Relaxed structures from a DFT study of these cases:
- (cyclopentadienyl)trimethoxohafnium adsorbed on a full inhibitor layer of aniline (bound by aniline → C6H6N* + ½ H2; 1.9 per nm²) on bare Ru(0001)
- the reaction HfCp(OMe)3 → C8H13HfO3* + H* (by C-H scission; HfCp(OMe)3 = (cyclopentadienyl)trimethoxohafnium) at a full inhibitor layer of aniline (bound by aniline → C6H6N* + ½ H2; 1.9 per nm²) on bare Ru(0001)
- (cyclopentadienyl)trimethoxohafnium adsorbed on a full inhibitor layer of aniline (bound by aniline → C6H6N* + ½ H2; 1.9 per nm²), less one molecule per cell, on bare Ru(0001)
- the reaction HfCp(OMe)3 → C8H13HfO3* + H* (by C-H scission; HfCp(OMe)3 = (cyclopentadienyl)trimethoxohafnium) at a full inhibitor layer of aniline (bound by aniline → C6H6N* + ½ H2; 1.9 per nm²), less one molecule per cell, on bare Ru(0001)

They can include metastable forms and reference structures, such as a clean host or a free molecule. Learned potentials proposed many of the starting structures, and made any amorphous part.

A slab (C20H26HfN2O3Ru100), relaxed in r2SCAN+rVV10 with the first 50 atoms held:
152
Lattice="13.485 0 0 -6.7425 11.6784 0 0 0 25" pbc="T T F"
Ru 0 1.557 6
Ru 2.697 1.557 6
Ru 5.394 1.557 6
Ru 8.091 1.557 6
Ru 10.788 1.557 6
Ru -1.349 3.893 6
Ru 1.348 3.893 6
Ru 4.045 3.893 6
Ru 6.742 3.893 6
Ru 9.439 3.893 6
Ru -2.697 6.229 6
Ru 0 6.229 6
Ru 2.697 6.229 6
Ru 5.394 6.229 6
Ru 8.091 6.229 6
Ru -4.046 8.564 6
Ru -1.349 8.564 6
Ru 1.348 8.564 6
Ru 4.045 8.564 6
Ru 6.742 8.564 6
Ru -5.394 10.9 6
Ru -2.697 10.9 6
Ru 0 10.9 6
Ru 2.697 10.9 6
Ru 5.394 10.9 6
Ru 1.348 0.779 8.126
Ru 4.045 0.779 8.126
Ru 6.742 0.779 8.126
Ru 9.439 0.779 8.126
Ru 12.136 0.779 8.126
Ru 0 3.114 8.126
Ru 2.697 3.114 8.126
Ru 5.394 3.114 8.126
Ru 8.091 3.114 8.126
Ru 10.788 3.114 8.126
Ru -1.349 5.45 8.126
Ru 1.348 5.45 8.126
Ru 4.045 5.45 8.126
Ru 6.742 5.45 8.126
Ru 9.439 5.45 8.126
Ru -2.697 7.786 8.126
Ru 0 7.786 8.126
Ru 2.697 7.786 8.126
Ru 5.394 7.786 8.126
Ru 8.091 7.786 8.126
Ru -4.046 10.121 8.126
Ru -1.349 10.121 8.126
Ru 1.348 10.121 8.126
Ru 4.045 10.121 8.126
Ru 6.742 10.121 8.126
Ru 2.686 1.557 10.249
Ru 1.346 3.909 10.219
Ru 4.054 3.899 10.247
Ru 6.745 3.883 10.248
Ru 9.446 3.898 10.244
Ru 5.396 6.229 10.222
Ru -1.353 8.561 10.239
Ru 4.043 8.565 10.244
Ru -5.393 10.909 10.248
Ru -2.694 10.902 10.227
Ru 5.389 10.905 10.25
Ru 5.399 1.549 10.26
Ru 8.1 1.549 10.252
Ru -0.012 1.563 10.262
Ru 10.801 1.558 10.276
Ru -1.348 3.884 10.253
Ru -2.703 6.23 10.26
Ru 0.014 6.23 10.259
Ru 2.704 6.239 10.25
Ru 8.086 6.232 10.27
Ru -4.045 8.566 10.264
Ru 1.351 8.563 10.254
Ru 6.744 8.559 10.255
Ru -0.005 10.906 10.258
Ru 2.704 10.912 10.254
Ru 9.454 0.734 12.287
Ru 1.347 0.801 12.281
Ru 4.038 0.826 12.329
Ru 2.703 3.128 12.252
Ru 5.4 3.116 12.289
Ru 8.113 3.104 12.265
Ru 0.025 3.161 12.333
Ru 4.045 5.437 12.33
Ru -1.385 5.493 12.278
Ru 9.468 5.454 12.28
Ru -2.67 7.74 12.3
Ru 0.012 7.778 12.299
Ru 2.668 7.835 12.321
Ru 5.386 7.816 12.316
Ru -4.051 10.136 12.325
Ru -1.314 10.078 12.335
Ru 1.397 10.117 12.287
Ru 4.019 10.141 12.288
Ru 6.728 10.125 12.266
Ru 6.78 0.796 12.355
Ru 12.177 0.754 12.376
Ru 10.749 3.121 12.371
Ru 1.318 5.399 12.383
Ru 6.772 5.398 12.35
Ru 8.107 7.793 12.357
H 1.321 7.013 13.377
C 0.65 4.321 14.167
C 5.487 0.021 14.445
C 5.593 4.782 14.426
C 4.31 6.881 14.441
C 6.801 6.962 14.447
C 5.523 7.649 14.449
C -2.516 9.549 14.434
C -3.752 11.671 14.427
C 4.221 0.733 14.461
O 12.703 0.684 14.497
N 6.636 0.753 14.498
O 10.498 3.244 14.546
C 4.318 5.452 14.48
C 6.823 5.516 14.498
N 7.94 7.707 14.499
C -3.773 10.239 14.474
C -1.266 10.247 14.482
H 8.432 3.055 14.571
H 7.419 0.146 14.746
H 2.075 0.511 14.715
H 2.134 2.701 14.669
H 5.63 3.723 14.698
H 3.394 7.392 14.73
H -2.514 8.489 14.697
H -0.937 5.792 14.799
H 8.725 7.106 14.755
H 6.667 10.45 14.789
H 4.238 1.728 14.894
H 3.463 4.935 14.9
H 7.711 5.041 14.901
H 5.507 8.637 14.888
H -4.634 9.712 14.869
H -0.385 9.741 14.869
Hf -1.101 2.629 14.965
C 1.366 3.388 15.015
H 9.319 1.629 15.139
C 9.323 2.725 15.14
C -0.251 4.998 15.082
H 4.957 10.721 15.238
C 5.959 11.166 15.241
H 9.237 3.093 16.167
C 0.91 3.479 16.337
H 6.271 11.365 16.27
C -0.09 4.496 16.378
O 11.78 2.002 16.708
H 1.248 2.887 17.176
H -0.631 4.812 17.259
C 11.764 1.93 18.095
H 12.089 0.94 18.437
H 10.753 2.102 18.48
H -1.054 2.679 18.545
